Relaxed structures: Fm-3m Ag(111) on Fm-3m Xe(111)

9 cells of Ag(111) on 4 of Xe(111), with [01-1] along [10-1]; the film is strained by −0.1% and −0.1% in the plane and +0.2% along its normal. The learned potential PET-MAD placed the film on the substrate, for up to three pairs of terminations. DFT then relaxed up to 6 Å on each side of the interface, with the rest of the substrate held and the rest of the film rigid, and the same atoms of each slab alone.

The interface (Ag45Xe24), relaxed in r2SCAN+rVV10:
69
Lattice="8.6563 0 0 -4.3282 7.4966 0 0 0 44.8" pbc="T T F"
Xe 2.156 1.24 6.864
Xe 6.484 1.24 6.864
Xe -0.009 4.989 6.864
Xe 4.32 4.989 6.864
Xe -0.012 2.498 10.477
Xe 4.316 2.498 10.477
Xe -2.176 6.246 10.477
Xe 2.152 6.246 10.477
Xe 0 0 14.088
Xe 4.328 0 14.088
Xe -2.164 3.748 14.088
Xe 2.164 3.748 14.088
Xe 2.164 1.249 17.622
Xe 6.492 1.249 17.622
Xe 0 4.998 17.622
Xe 4.328 4.998 17.622
Xe 0.031 2.512 21.225
Xe 4.374 2.5 21.245
Xe 2.212 6.25 21.226
Xe -2.125 6.252 21.219
Xe 2.216 3.753 24.842
Xe -4.271 7.489 24.832
Xe 0.049 7.487 24.844
Xe -2.105 3.725 24.883
Ag 2.275 0.859 28.488
Ag 5.163 0.86 28.486
Ag 8.045 0.859 28.486
Ag 0.832 3.356 28.487
Ag 3.72 3.356 28.488
Ag 6.605 3.357 28.488
Ag -0.609 5.856 28.49
Ag 2.276 5.856 28.489
Ag 5.161 5.855 28.488
Ag 0.826 1.695 30.834
Ag 3.711 1.695 30.834
Ag 6.597 1.696 30.833
Ag -0.616 4.194 30.835
Ag 2.269 4.194 30.836
Ag 5.154 4.194 30.835
Ag -2.059 6.693 30.834
Ag 0.826 6.693 30.835
Ag 3.712 6.693 30.835
Ag 0.858 0.01 33.162
Ag 3.743 0.01 33.162
Ag 6.628 0.01 33.162
Ag -0.585 2.509 33.162
Ag 2.3 2.509 33.162
Ag 5.186 2.509 33.162
Ag -2.028 5.008 33.162
Ag 0.858 5.008 33.162
Ag 3.743 5.008 33.162
Ag 2.304 0.842 35.514
Ag 5.19 0.842 35.514
Ag 8.075 0.842 35.514
Ag 0.862 3.341 35.514
Ag 3.747 3.341 35.514
Ag 6.632 3.341 35.514
Ag -0.581 5.84 35.514
Ag 2.304 5.84 35.514
Ag 5.19 5.84 35.514
Ag 0.859 1.677 37.876
Ag 3.745 1.677 37.876
Ag 6.63 1.677 37.876
Ag -0.584 4.176 37.876
Ag 2.302 4.176 37.876
Ag 5.187 4.176 37.876
Ag -2.026 6.674 37.876
Ag 0.859 6.674 37.876
Ag 3.745 6.674 37.876

The strained slab of Fm-3m Ag(111) alone (Ag45), relaxed in r2SCAN+rVV10:
45
Lattice="8.6563 0 0 -4.3282 7.4966 0 0 0 23.04" pbc="T T F"
Ag 2.279 0.848 6.806
Ag 5.165 0.847 6.808
Ag 8.05 0.848 6.809
Ag 0.836 3.347 6.806
Ag 3.721 3.348 6.81
Ag 6.605 3.345 6.81
Ag -0.609 5.846 6.806
Ag 2.277 5.846 6.806
Ag 5.162 5.845 6.809
Ag 0.834 1.68 9.171
Ag 3.72 1.682 9.17
Ag 6.606 1.682 9.174
Ag -0.606 4.179 9.169
Ag 2.278 4.179 9.17
Ag 5.163 4.181 9.173
Ag -2.051 6.678 9.17
Ag 0.835 6.679 9.171
Ag 3.72 6.679 9.171
Ag 0.834 0.015 11.52
Ag 3.719 0.015 11.52
Ag 6.605 0.015 11.52
Ag -0.609 2.513 11.52
Ag 2.276 2.513 11.52
Ag 5.162 2.513 11.52
Ag -2.052 5.012 11.52
Ag 0.834 5.012 11.52
Ag 3.719 5.012 11.52
Ag 2.28 0.847 13.872
Ag 5.166 0.847 13.872
Ag 8.051 0.847 13.872
Ag 0.838 3.346 13.872
Ag 3.723 3.346 13.872
Ag 6.609 3.346 13.872
Ag -0.605 5.844 13.872
Ag 2.28 5.844 13.872
Ag 5.166 5.844 13.872
Ag 0.835 1.681 16.234
Ag 3.721 1.681 16.234
Ag 6.606 1.681 16.234
Ag -0.607 4.18 16.234
Ag 2.278 4.18 16.234
Ag 5.163 4.18 16.234
Ag -2.05 6.679 16.234
Ag 0.835 6.679 16.234
Ag 3.721 6.679 16.234
